Relaxed surfaces of HfC2Be2 (P-3m1)

Miller indices refer to the conventional cell with roughly a = 3.2 Å, c = 5.2 Å. A slab's termination, or an adsorbate's site, needn't be the most stable one. Unless it was free, the lattice is the bulk crystal's, which may come from another functional.

A (01-11) slab (12 Be, 12 C and 6 Hf atoms), relaxed in r2SCAN:
30
Lattice="3.1849 0 0 -1.5925 5.9101 0 0 0 28.6028" pbc="T T F"
Be 1.592 3.336 7.777
C 0 4.233 8.048
Hf 1.592 5.857 8.231
C 1.592 1.631 8.383
Be 0 2.54 8.878
Be 0 4.576 9.951
C 1.592 5.53 10.443
Hf 1.592 1.307 10.637
C 0 2.941 10.822
Be 1.592 3.894 11.348
Be 1.592 5.879 12.379
C 1.592 0.909 12.912
Hf 0 2.571 13.086
C 1.592 4.238 13.243
Be 0 5.185 13.781
Be 1.592 1.252 14.822
C 0 2.198 15.359
Hf 1.592 3.865 15.517
C 0 5.527 15.691
Be 0 0.557 16.224
Be 0 2.543 17.254
C 1.592 3.496 17.781
Hf 0 5.129 17.966
C 0 0.906 18.16
Be 1.592 1.86 18.651
Be 1.592 3.896 19.725
C 0 4.805 20.22
Hf 0 0.579 20.372
C 1.592 2.204 20.554
Be 0 3.1 20.826

A (0001) slab (6 Be, 6 C and 3 Hf atoms), relaxed in r2SCAN:
15
Lattice="3.1849 0 0 -1.5925 2.7582 0 0 0 29.4116" pbc="T T F"
Be 0 1.839 7.616
C 1.592 0.919 8.071
Hf 0 0 9.475
C 0 1.839 10.871
Be 1.592 0.919 11.456
Be 0 1.839 12.727
C 1.592 0.919 13.314
Hf 0 0 14.706
C 0 1.839 16.098
Be 1.592 0.919 16.685
Be 0 1.839 17.956
C 1.592 0.919 18.541
Hf 0 0 19.937
C 0 1.839 21.341
Be 1.592 0.919 21.795
